Relaxed structures from a DFT study of interstitial O in amorphous InGaZnO4 of low density (4.75 g/cm³)

They can include metastable forms and reference structures, such as a clean host or a free molecule. Learned potentials proposed many of the starting structures, and made any amorphous part.

A periodic cell (Ga24In24O97Zn24), relaxed in r2SCAN:
169
Lattice="13.6523 0 0 0 13.6523 0 0 0 13.6523" pbc="T T T"
Zn 7.822 5.103 0.17
In 10.979 9.638 0.2
O 6.269 0.498 0.3
In 12.812 12.832 0.307
O 9.703 5.099 0.601
O 1.648 6.546 0.618
O 12.656 10.765 0.638
O 11.465 7.731 0.666
In 2.222 1.752 0.765
O 8.819 9.57 0.797
Ga 0.312 5.402 1.097
O 7.5 6.97 1.073
Zn 9.464 13.477 1.107
O 1.116 3.689 1.229
O 2.601 3.935 1.226
O 6.695 3.902 1.16
In 5.333 7.704 1.177
Ga 7.467 10.774 1.304
O 4.264 1.919 1.513
O 3.514 8.762 1.478
O 11.336 13.644 1.554
Zn 5.091 0.083 1.761
Ga 2.019 7.773 1.933
O 0.431 8.629 2.098
O 3.748 12.44 2.075
O 8.397 12.055 2.157
O 6.117 9.934 2.267
Ga 13.606 10.437 2.291
Ga 9.867 4.955 2.4
O 13.631 12.398 2.434
O 9.006 1 2.633
In 4.019 10.447 2.565
O 13.283 5.867 2.718
Zn 8.344 7.157 2.75
In 12.227 7.713 2.689
O 1.765 1.342 2.801
Zn 10.747 1.714 2.778
Ga 6.533 4.289 2.912
O 1.821 10.721 3.02
In 1.936 12.937 3
O 10.772 3.588 3.087
O 10.348 6.656 3.054
In 3.479 3.174 3.158
O 5.554 7.454 3.24
O 6.231 0.223 3.334
O 8.116 5.195 3.35
O 12.114 9.855 3.319
O 4.813 4.817 3.42
O 2.462 6.72 3.433
Zn 12.062 13.051 3.364
Ga 7.98 13.35 3.394
Zn 6.684 9.013 3.858
O 12.23 1.295 4
Ga 4.205 6.513 4.056
In 0.414 2.312 4.163
O 6.891 3.097 4.311
O 1.897 3.788 4.255
In 0.856 5.602 4.437
O 8.36 8.093 4.37
Ga 5.952 1.54 4.523
O 4.145 1.915 4.714
O 3.807 10.056 4.698
Zn 11.237 3.859 4.92
Ga 2.086 10.685 4.879
O 12.229 7.539 5.049
O 13.151 4.061 5.136
In 10.191 7.082 5.146
O 2.133 12.562 5.084
O 8.21 12.847 5.134
Zn 12.492 9.653 5.157
O 11.467 12.551 5.182
In 7.916 4.582 5.525
O 6.363 9.472 5.694
O 9.955 5.064 5.799
O 4.075 7.214 5.757
O 0.765 9.9 5.755
Ga 9.784 12.245 5.852
O 0.362 1.166 6.023
Ga 4.614 9.014 6.028
Zn 7.489 7.84 6.223
In 11.908 0.72 6.258
O 5.957 0.916 6.264
O 0.963 6.332 6.358
O 11.381 2.691 6.54
Ga 4.263 1.727 6.574
O 6.891 6.033 6.604
Ga 1.582 13.511 6.569
O 9.471 10.756 6.816
Zn 13.31 3.306 6.878
O 9.386 7.868 6.851
O 9.771 0.128 7.042
In 7.625 0.122 7.131
In 13.014 7.454 7.109
O 12.164 9.479 7.064
O 8.216 3.322 7.156
Zn 7.598 10.238 7.18
O 2.86 0.94 7.399
O 5.002 3.18 7.389
In 2.57 7.318 7.397
Zn 10.065 3.646 7.621
O 3.834 9.045 7.683
In 0.462 10.291 7.831
O 0.922 12.348 7.805
O 6.974 11.96 7.861
Ga 6.699 3.03 8.141
O 6.903 8.636 8.163
O 0.916 8.328 8.257
O 11.574 6.597 8.435
In 10.892 10.539 8.389
O 12.218 0.661 8.543
O 0.48 3.093 8.511
Ga 9.921 7.455 8.497
O 2.863 5.693 8.604
Zn 4.196 4.381 8.683
In 6.731 6.509 8.658
O 7.244 1.414 8.846
Zn 10.322 0.164 8.88
Zn 1.929 1.746 8.951
O 11.131 3.772 9.199
Zn 1.367 4.721 9.228
Zn 5.144 9.014 9.174
O 6.212 4.446 9.306
O 12.764 10.959 9.314
O 8.726 6.34 9.376
O 10.117 8.964 9.523
Zn 12.496 2.409 9.584
O 9.99 11.994 9.591
In 13.361 12.866 9.613
O 3.01 3.168 9.723
In 6.699 11.725 9.829
Ga 11.714 5.375 9.858
O 5.381 7.226 10.051
O 1.176 0.478 10.242
O 13.48 5.284 10.334
O 5.102 10.52 10.383
O 9.983 0.927 10.591
In 8.023 1.34 10.809
Ga 9.355 9.636 11.04
O 7.769 10.449 11.061
O 6.775 13.33 11.124
Zn 6.383 4.173 11.21
Ga 8.976 6.319 11.193
O 13.335 2.615 11.425
O 10.72 5.823 11.379
Ga 3.135 3.263 11.525
In 10.449 12.663 11.54
O 12.498 13.104 11.816
Ga 0.728 1.145 11.891
Ga 0.131 4.36 11.912
Zn 5.55 6.9 11.868
O 1.966 4.61 12.045
O 7.426 5.706 11.984
O 9.083 8.007 12.03
Zn 5.997 10.127 12.017
O 7.324 2.733 12.086
O 10.532 10.575 12.098
O 4.762 3.67 12.222
O 2.488 1.788 12.37
Ga 7.113 12.944 12.887
O 6.225 8.514 13.004
O 8.959 13.184 12.965
O 12.856 5.058 13.341
Zn 11.166 6.056 13.319
Zn 3.03 5.476 13.442
O 4.699 6.305 13.451
Ga 7.999 8.235 13.482
O 6.479 11.352 13.51
O 0.701 0.498 13.635
In 5.797 2.467 13.613

A periodic cell (Ga24In24O97Zn24), relaxed in HSE06:
169
Lattice="13.6523 0 0 0 13.6523 0 0 0 13.6523" pbc="T T T"
Zn 7.829 5.105 0.175
In 10.979 9.636 0.176
O 6.232 0.499 0.286
In 12.813 12.833 0.304
O 9.709 5.102 0.613
O 1.638 6.548 0.619
O 12.632 10.775 0.639
O 11.461 7.745 0.662
In 2.213 1.747 0.777
O 8.816 9.573 0.799
Ga 0.313 5.4 1.106
O 7.497 6.977 1.067
Zn 9.47 13.471 1.121
O 1.134 3.698 1.233
O 2.586 3.936 1.226
O 6.699 3.893 1.164
In 5.322 7.709 1.164
Ga 7.467 10.777 1.307
O 11.348 0.001 1.542
O 4.248 1.929 1.518
O 3.514 8.77 1.483
Zn 5.081 0.095 1.78
Ga 2.015 7.779 1.925
O 0.428 8.633 2.076
O 3.744 12.434 2.089
O 8.385 12.06 2.161
O 6.114 9.958 2.277
Ga 13.598 10.433 2.28
Ga 9.879 4.959 2.408
O 13.631 12.384 2.432
In 4.018 10.448 2.568
O 9.032 0.983 2.661
O 13.296 5.887 2.724
Zn 8.354 7.148 2.743
In 12.229 7.72 2.68
O 1.747 1.317 2.794
Zn 10.766 1.727 2.755
Ga 6.546 4.291 2.913
O 1.818 10.716 3.023
In 1.93 12.922 2.994
In 3.494 3.19 3.148
O 10.79 3.596 3.082
O 10.359 6.661 3.054
O 5.544 7.464 3.215
O 6.25 0.255 3.331
O 8.128 5.19 3.344
O 12.128 9.836 3.321
O 4.824 4.822 3.41
O 2.464 6.713 3.415
Zn 12.071 13.064 3.361
Ga 7.986 13.347 3.408
Zn 6.68 9.018 3.86
O 12.245 1.301 3.995
Ga 4.206 6.52 4.037
In 0.428 2.295 4.165
O 1.897 3.776 4.222
O 6.897 3.118 4.324
In 0.87 5.586 4.429
O 8.354 8.085 4.363
Ga 5.964 1.559 4.526
O 4.162 1.943 4.711
O 3.807 10.064 4.697
Zn 11.263 3.865 4.917
Ga 2.089 10.691 4.875
O 13.18 4.042 5.137
In 10.184 7.086 5.139
O 12.208 7.548 5.067
O 2.127 12.565 5.074
O 8.204 12.833 5.145
Zn 12.519 9.634 5.162
O 11.445 12.583 5.192
In 7.929 4.589 5.532
O 4.068 7.218 5.734
O 6.358 9.463 5.699
O 9.959 5.068 5.768
O 0.778 9.917 5.767
Ga 9.775 12.256 5.879
O 0.36 1.154 6.023
Ga 4.609 9.012 6.021
Zn 7.485 7.836 6.224
In 11.908 0.723 6.251
O 5.959 0.915 6.255
O 0.956 6.363 6.321
O 11.39 2.683 6.537
Ga 4.266 1.724 6.566
O 6.899 6.025 6.611
Ga 1.585 13.501 6.568
O 9.386 7.855 6.847
Zn 13.324 3.272 6.877
O 9.481 10.774 6.856
In 7.603 0.106 7.137
O 9.737 0.139 7.056
In 13.013 7.458 7.109
O 12.182 9.482 7.08
O 8.217 3.346 7.169
Zn 7.598 10.242 7.204
O 2.864 0.936 7.386
O 5.001 3.167 7.392
In 2.566 7.305 7.379
Zn 10.073 3.625 7.626
O 3.823 9.024 7.67
In 0.481 10.281 7.84
O 0.943 12.336 7.808
O 6.957 11.963 7.888
Ga 6.698 3.036 8.137
O 0.923 8.318 8.242
O 6.891 8.628 8.159
O 11.579 6.611 8.444
In 10.924 10.53 8.408
O 12.227 0.65 8.54
O 0.493 3.083 8.517
Ga 9.923 7.465 8.495
O 2.851 5.674 8.565
Zn 4.194 4.371 8.684
In 6.739 6.511 8.656
O 7.231 1.417 8.835
Zn 10.334 0.153 8.882
Zn 1.946 1.735 8.96
O 11.145 3.781 9.199
Zn 1.372 4.712 9.247
Zn 5.121 8.993 9.176
O 6.212 4.445 9.302
O 12.803 10.952 9.319
O 8.724 6.36 9.378
O 10.109 8.972 9.522
Zn 12.511 2.415 9.59
O 10.067 11.991 9.605
In 13.369 12.859 9.604
O 3.017 3.161 9.741
In 6.609 11.737 9.837
Ga 11.714 5.385 9.863
O 5.383 7.207 10.042
O 1.17 0.466 10.252
O 13.474 5.272 10.347
O 5.058 10.505 10.394
O 9.945 0.913 10.588
In 7.998 1.33 10.791
Ga 9.325 9.653 11.025
O 7.736 10.455 11.004
O 6.759 13.327 11.126
Zn 6.39 4.16 11.208
Ga 8.97 6.333 11.19
O 13.345 2.606 11.441
O 10.712 5.837 11.376
Ga 3.14 3.252 11.54
In 10.441 12.674 11.55
O 12.478 13.095 11.834
Ga 0.737 1.137 11.899
Ga 0.131 4.351 11.923
Zn 5.562 6.914 11.867
O 1.967 4.6 12.039
O 7.432 5.697 11.982
O 9.052 8.022 12.017
Zn 5.993 10.137 12.023
O 7.314 2.709 12.075
O 10.486 10.58 12.104
O 4.768 3.654 12.229
O 2.484 1.788 12.39
Ga 7.109 12.958 12.891
O 6.223 8.521 13.01
O 8.951 13.187 12.973
Zn 11.172 6.051 13.318
O 12.863 5.052 13.35
Zn 3.015 5.491 13.432
O 4.681 6.328 13.443
Ga 7.996 8.243 13.486
O 6.498 11.357 13.505
O 0.711 0.48 13.634
In 5.801 2.467 13.616

A periodic cell (Ga24In24O97Zn24, charge -1, net moment 1 μB), relaxed in r2SCAN:
169
Lattice="13.6523 0 0 0 13.6523 0 0 0 13.6523" pbc="T T T"
In 5.822 2.53 0.033
O 6.139 0.5 0.249
Zn 7.888 5.152 0.161
In 10.943 9.647 0.162
In 12.746 12.793 0.245
O 9.755 5.11 0.622
O 11.41 7.746 0.641
O 12.647 10.731 0.591
In 1.701 2.074 0.803
O 8.797 9.6 0.765
O 1.748 6.117 0.943
O 3.148 3.599 1.133
O 7.516 7.001 1.078
Zn 9.412 13.477 1.059
O 6.76 3.998 1.154
In 5.336 7.684 1.183
Ga 0.247 5.074 1.294
Ga 7.427 10.782 1.271
O 3.478 8.672 1.468
O 11.274 13.558 1.516
O 0.271 3.29 1.729
Zn 5.053 0.1 1.789
O 4.744 2.078 1.882
O 0.454 8.587 1.925
Ga 2.002 7.635 1.961
O 8.356 12.063 2.119
O 3.763 12.399 2.062
O 6.095 9.924 2.237
Ga 13.648 10.403 2.22
Ga 9.852 4.975 2.428
O 13.643 12.38 2.361
In 3.98 10.389 2.53
O 8.95 1.006 2.581
In 12.242 7.714 2.618
O 1.886 1.339 2.782
Zn 10.681 1.714 2.789
O 13.263 5.911 2.8
Zn 8.338 7.178 2.768
Ga 6.515 4.29 2.913
In 1.942 12.947 2.937
O 1.813 10.696 2.995
O 10.688 3.584 3.147
O 10.35 6.683 3.064
In 3.493 3.205 3.225
O 5.544 7.495 3.258
O 12.191 9.81 3.292
Zn 12.072 13.038 3.299
O 6.199 0.157 3.376
O 8.101 5.224 3.37
Ga 7.962 13.343 3.379
O 4.839 4.865 3.511
O 2.455 6.834 3.599
In 0.302 2.496 3.787
O 12.207 1.285 3.919
Zn 6.677 9.048 3.856
Ga 4.224 6.545 4.119
O 1.89 3.855 4.245
O 6.905 3.089 4.298
O 8.367 8.137 4.373
Ga 5.923 1.55 4.489
In 0.85 5.654 4.509
O 3.809 10.069 4.688
O 4.136 1.931 4.776
Ga 2.089 10.71 4.856
Zn 11.238 3.898 4.951
O 2.102 12.58 5.036
O 13.145 4.073 5.085
In 10.218 7.107 5.15
O 12.263 7.533 5.097
Zn 12.547 9.616 5.139
O 11.48 12.549 5.132
O 8.231 12.833 5.108
In 7.924 4.581 5.517
O 6.367 9.498 5.697
O 0.803 9.884 5.747
O 9.954 5.098 5.823
O 4.127 7.235 5.829
Ga 9.807 12.245 5.827
O 0.352 1.236 5.93
Ga 4.614 9.054 6.04
In 11.925 0.74 6.164
Zn 7.491 7.847 6.211
O 5.988 0.942 6.254
O 11.4 2.692 6.527
O 0.975 6.305 6.461
Ga 1.545 13.576 6.498
Ga 4.282 1.716 6.608
O 6.909 6.038 6.607
Zn 13.464 3.162 6.731
O 9.393 7.887 6.849
O 9.487 10.762 6.798
O 9.786 0.136 7.001
In 7.646 0.127 7.105
O 12.188 9.504 7.053
O 8.233 3.336 7.161
In 13.035 7.474 7.151
Zn 7.619 10.245 7.172
O 2.855 0.926 7.395
In 2.597 7.334 7.442
O 5.001 3.158 7.46
Zn 10.099 3.659 7.609
O 3.832 9.097 7.697
O 0.871 12.398 7.734
In 0.483 10.329 7.808
O 6.975 11.968 7.838
Ga 6.723 3.03 8.15
O 6.914 8.64 8.157
O 0.944 8.373 8.275
O 0.521 3.082 8.45
In 10.912 10.556 8.373
O 12.224 0.695 8.515
O 11.59 6.63 8.465
Ga 9.929 7.47 8.492
O 2.896 5.696 8.644
In 6.747 6.506 8.656
Zn 10.333 0.21 8.841
O 7.27 1.41 8.841
Zn 4.212 4.363 8.764
Zn 1.947 1.733 8.954
O 11.143 3.797 9.202
Zn 1.37 4.704 9.163
Zn 5.16 9.016 9.164
O 6.245 4.447 9.327
O 12.784 10.962 9.304
O 8.744 6.354 9.377
Zn 12.533 2.449 9.519
O 10.119 8.988 9.508
O 9.997 12.024 9.54
In 13.333 12.889 9.582
O 2.998 3.153 9.781
In 6.648 11.749 9.799
Ga 11.744 5.388 9.865
O 5.396 7.233 10.046
O 1.187 0.454 10.232
O 13.522 5.3 10.323
O 5.071 10.526 10.367
O 9.958 0.941 10.559
In 8.003 1.339 10.825
Ga 9.326 9.654 11.008
O 7.739 10.463 11.008
O 6.71 13.347 11.092
Zn 6.415 4.161 11.234
Ga 9.005 6.333 11.191
O 13.367 2.647 11.374
O 10.751 5.842 11.388
In 10.397 12.684 11.499
Ga 3.127 3.197 11.592
O 12.447 13.071 11.752
Ga 0.721 1.147 11.858
Ga 0.166 4.392 11.914
Zn 5.529 6.889 11.862
O 7.456 5.716 11.978
O 9.075 8.032 12.01
Zn 5.986 10.116 11.987
O 7.359 2.735 12.127
O 10.482 10.607 12.077
O 4.786 3.629 12.209
O 1.986 4.536 12.193
O 2.426 1.768 12.478
Ga 7.028 12.967 12.861
O 8.878 13.237 12.91
O 6.212 8.513 12.99
Zn 11.227 6.039 13.33
O 12.936 5.102 13.36
O 4.708 6.296 13.447
Ga 7.988 8.249 13.464
O 6.448 11.352 13.472
O 0.54 0.535 13.597
Zn 3.174 5.232 13.641

A periodic cell (Ga24In24O97Zn24, charge -1, net moment 1 μB), relaxed in HSE06:
169
Lattice="13.6523 0 0 0 13.6523 0 0 0 13.6523" pbc="T T T"
In 5.834 2.53 0.026
In 10.946 9.645 0.138
O 6.131 0.509 0.244
Zn 7.891 5.156 0.17
In 12.751 12.795 0.243
O 9.758 5.113 0.634
O 11.411 7.756 0.627
O 12.62 10.743 0.6
In 1.702 2.053 0.818
O 8.798 9.605 0.765
O 1.74 6.129 0.929
O 3.115 3.605 1.147
O 7.515 7.011 1.073
Zn 9.426 13.464 1.082
O 6.775 3.978 1.162
In 5.329 7.696 1.174
Ga 0.255 5.079 1.292
Ga 7.43 10.786 1.276
O 3.48 8.687 1.47
O 11.295 13.573 1.509
O 0.28 3.293 1.715
Zn 5.041 0.111 1.787
O 4.674 2.107 1.82
Ga 2.001 7.642 1.943
O 0.456 8.594 1.896
O 8.35 12.062 2.134
O 3.753 12.399 2.08
O 6.092 9.947 2.247
Ga 13.643 10.398 2.215
Ga 9.866 4.979 2.436
O 13.648 12.364 2.365
In 3.976 10.395 2.535
O 8.98 0.987 2.612
In 12.248 7.716 2.591
O 1.858 1.318 2.783
Zn 10.703 1.73 2.771
O 13.278 5.926 2.799
Zn 8.353 7.173 2.761
Ga 6.53 4.298 2.914
In 1.935 12.936 2.948
O 1.811 10.69 3.005
O 10.708 3.594 3.145
O 10.365 6.689 3.063
In 3.51 3.225 3.23
O 5.536 7.505 3.236
O 12.21 9.778 3.296
Zn 12.086 13.055 3.297
O 6.215 0.204 3.358
O 8.115 5.223 3.368
Ga 7.962 13.342 3.391
O 4.85 4.874 3.499
O 2.456 6.825 3.573
In 0.302 2.511 3.755
O 12.23 1.296 3.917
Zn 6.674 9.052 3.859
Ga 4.222 6.555 4.1
O 1.89 3.854 4.216
O 6.907 3.112 4.312
O 8.363 8.131 4.367
Ga 5.941 1.565 4.498
In 0.862 5.648 4.501
O 3.81 10.074 4.688
O 4.156 1.953 4.769
Ga 2.092 10.709 4.859
Zn 11.26 3.902 4.955
O 2.097 12.574 5.04
O 13.171 4.057 5.083
In 10.214 7.11 5.144
O 12.244 7.53 5.131
Zn 12.575 9.585 5.148
O 11.45 12.585 5.136
O 8.216 12.824 5.119
In 7.932 4.592 5.525
O 6.361 9.489 5.702
O 9.955 5.101 5.796
O 4.114 7.239 5.807
O 0.813 9.896 5.765
Ga 9.792 12.257 5.848
O 0.339 1.198 5.963
Ga 4.608 9.049 6.037
In 11.921 0.74 6.16
O 5.986 0.935 6.248
Zn 7.489 7.844 6.212
O 0.971 6.338 6.427
O 11.406 2.681 6.525
Ga 1.547 13.552 6.515
Ga 4.283 1.71 6.598
O 6.912 6.034 6.614
Zn 13.488 3.115 6.721
O 9.392 7.873 6.844
O 9.492 10.778 6.829
O 9.75 0.142 7.019
In 7.622 0.113 7.117
O 12.202 9.505 7.072
O 8.23 3.36 7.17
In 13.032 7.474 7.161
Zn 7.613 10.253 7.19
O 2.86 0.92 7.385
In 2.591 7.324 7.429
O 5 3.147 7.451
Zn 10.104 3.637 7.612
O 3.823 9.074 7.688
In 0.493 10.315 7.825
O 0.908 12.372 7.762
O 6.957 11.972 7.868
Ga 6.717 3.04 8.143
O 6.902 8.634 8.155
O 0.946 8.361 8.271
In 10.931 10.545 8.388
O 12.231 0.676 8.528
O 0.533 3.073 8.452
O 11.588 6.638 8.474
Ga 9.927 7.475 8.49
O 2.883 5.68 8.609
In 6.749 6.512 8.655
Zn 10.345 0.186 8.849
O 7.252 1.418 8.829
Zn 4.205 4.349 8.757
Zn 1.962 1.721 8.963
O 11.15 3.799 9.203
Zn 1.369 4.697 9.177
Zn 5.14 9.003 9.169
O 6.239 4.45 9.32
O 12.804 10.961 9.309
O 8.736 6.37 9.378
Zn 12.544 2.449 9.52
O 10.107 8.992 9.505
O 10.043 12.009 9.556
In 13.342 12.878 9.591
O 3.015 3.137 9.794
In 6.587 11.754 9.813
Ga 11.738 5.391 9.868
O 5.396 7.219 10.04
O 1.183 0.444 10.245
O 13.512 5.292 10.329
O 5.041 10.519 10.379
O 9.922 0.919 10.56
In 7.981 1.334 10.8
Ga 9.301 9.663 10.995
O 7.713 10.464 10.974
O 6.71 13.343 11.098
Zn 6.417 4.156 11.229
Ga 8.995 6.343 11.188
O 13.376 2.643 11.384
O 10.737 5.849 11.382
In 10.387 12.685 11.508
Ga 3.134 3.191 11.602
O 12.426 13.054 11.77
Ga 0.732 1.149 11.865
Ga 0.168 4.388 11.917
Zn 5.54 6.911 11.865
O 7.461 5.707 11.979
O 9.046 8.041 11.999
Zn 5.977 10.136 12.002
O 7.35 2.716 12.106
O 10.45 10.602 12.076
O 4.789 3.623 12.219
O 1.99 4.538 12.166
O 2.422 1.777 12.496
Ga 7.038 12.981 12.87
O 8.885 13.219 12.931
O 6.211 8.527 12.998
Zn 11.229 6.031 13.323
O 12.941 5.095 13.361
O 4.707 6.316 13.447
Ga 7.985 8.261 13.468
O 6.462 11.365 13.476
O 0.549 0.523 13.593
Zn 3.161 5.264 13.602

A periodic cell (Ga24In24O97Zn24, charge -2), relaxed in r2SCAN:
169
Lattice="13.6523 0 0 0 13.6523 0 0 0 13.6523" pbc="T T T"
Zn 3.151 5.171 0.007
O 5.913 0.629 0.223
In 10.913 9.653 0.171
In 5.383 2.651 0.299
In 12.738 12.785 0.258
O 9.758 5.017 0.563
O 11.395 7.74 0.616
O 12.641 10.717 0.585
In 1.724 2.092 0.728
O 8.784 9.607 0.71
O 3.396 3.39 0.976
O 1.763 6.101 0.959
O 6.752 3.976 1.087
O 7.455 7.021 1.118
Zn 9.387 13.496 1.081
In 5.345 7.595 1.166
Ga 7.439 10.799 1.234
Ga 0.242 5.086 1.267
O 3.504 8.659 1.442
O 11.254 13.535 1.521
O 0.311 3.296 1.666
Zn 5.176 0.056 1.907
Ga 2.02 7.639 1.946
O 0.453 8.569 1.917
O 3.782 12.405 2.041
O 8.402 12.046 2.107
Ga 0 10.385 2.208
O 6.124 9.99 2.252
Ga 9.79 4.964 2.384
O 13.643 12.369 2.36
O 5.231 2.12 2.468
In 4.015 10.384 2.503
In 12.218 7.698 2.598
O 8.925 0.967 2.661
O 1.927 1.339 2.711
Zn 10.642 1.713 2.837
O 13.247 5.902 2.778
Zn 8.207 7.095 2.81
Ga 6.51 4.104 2.884
In 1.959 12.945 2.899
O 10.322 6.658 3.03
O 1.827 10.686 2.954
O 10.687 3.592 3.101
In 3.529 3.167 3.178
O 8.081 5.144 3.341
O 5.531 7.551 3.264
O 12.188 9.798 3.276
Zn 12.074 13.038 3.301
Ga 7.982 13.247 3.444
O 4.859 4.869 3.464
O 6.201 13.548 3.533
O 2.474 6.854 3.594
In 0.324 2.494 3.725
O 12.222 1.289 3.894
Zn 6.694 9.091 3.853
O 1.897 3.878 4.106
Ga 4.252 6.53 4.103
Ga 5.825 1.529 4.326
O 6.921 3.053 4.38
O 8.35 8.105 4.38
In 0.87 5.661 4.465
O 3.819 10.064 4.668
O 4.045 1.898 4.828
Ga 2.099 10.702 4.816
Zn 11.252 3.916 4.901
O 13.169 4.069 5.032
O 2.1 12.572 5
In 10.198 7.09 5.117
O 12.246 7.529 5.079
Zn 12.551 9.602 5.124
O 11.516 12.554 5.154
O 8.281 12.719 5.154
In 7.902 4.562 5.51
O 6.384 9.519 5.706
O 0.817 9.869 5.709
O 9.952 5.085 5.799
O 4.142 7.231 5.817
O 0.381 1.248 5.894
Ga 9.864 12.228 5.893
Ga 4.63 9.054 6.023
In 11.952 0.755 6.162
O 6.002 0.942 6.184
Zn 7.503 7.865 6.225
O 0.982 6.3 6.424
O 11.415 2.711 6.488
Ga 1.566 13.578 6.465
Ga 4.316 1.667 6.614
O 6.921 6.05 6.606
Zn 13.478 3.174 6.685
O 9.42 7.892 6.836
O 9.528 10.755 6.873
O 9.79 0.163 7
O 12.217 9.505 7.046
In 7.639 0.148 7.057
In 13.043 7.466 7.125
O 8.245 3.372 7.192
Zn 7.633 10.274 7.209
O 2.874 0.875 7.416
In 2.617 7.327 7.413
O 5.007 3.108 7.498
Zn 10.115 3.692 7.571
O 3.857 9.096 7.688
O 0.834 12.399 7.676
In 0.517 10.32 7.774
O 7.009 12.003 7.876
Ga 6.737 3.027 8.162
O 0.964 8.361 8.242
O 6.943 8.653 8.165
O 0.509 3.081 8.411
In 10.969 10.537 8.417
O 12.222 0.707 8.481
O 11.601 6.654 8.466
Ga 9.933 7.491 8.489
O 2.899 5.691 8.618
Zn 4.212 4.352 8.743
In 6.748 6.507 8.654
Zn 10.319 0.246 8.838
O 7.305 1.418 8.861
Zn 1.924 1.712 8.923
O 11.147 3.813 9.175
Zn 1.379 4.686 9.15
Zn 5.193 9.046 9.166
O 6.234 4.457 9.323
O 12.86 10.914 9.325
O 8.751 6.37 9.362
Zn 12.53 2.46 9.486
O 10.123 8.994 9.539
In 13.298 12.873 9.538
O 10.131 12.062 9.555
O 2.936 3.171 9.738
In 6.62 11.859 9.833
Ga 11.742 5.399 9.854
O 5.413 7.258 10.044
O 1.134 0.446 10.199
O 13.524 5.29 10.308
O 5.097 10.562 10.375
O 9.971 0.962 10.567
In 8.033 1.433 10.867
Ga 9.312 9.683 11.029
O 7.764 10.563 10.994
O 6.677 13.473 11.116
Zn 6.394 4.163 11.232
Ga 8.987 6.358 11.181
O 13.321 2.637 11.356
O 10.738 5.851 11.372
Ga 3.098 3.155 11.545
In 10.37 12.732 11.533
Ga 0.634 1.103 11.837
O 12.444 13.109 11.763
Ga 0.152 4.371 11.896
Zn 5.573 6.882 11.864
O 7.461 5.725 11.976
O 9.056 8.055 12.005
Zn 6.041 10.15 11.996
O 7.596 2.939 12.149
O 4.81 3.469 12.091
O 10.466 10.654 12.096
O 1.97 4.484 12.199
O 2.377 1.717 12.395
Ga 6.93 13.121 12.903
O 8.803 13.371 12.927
O 6.21 8.526 12.975
O 12.932 5.116 13.333
Zn 11.207 6.029 13.314
O 4.674 6.252 13.402
Zn 8.103 4.434 13.453
Ga 7.978 8.178 13.49
O 6.447 11.449 13.47
O 0.517 0.538 13.602
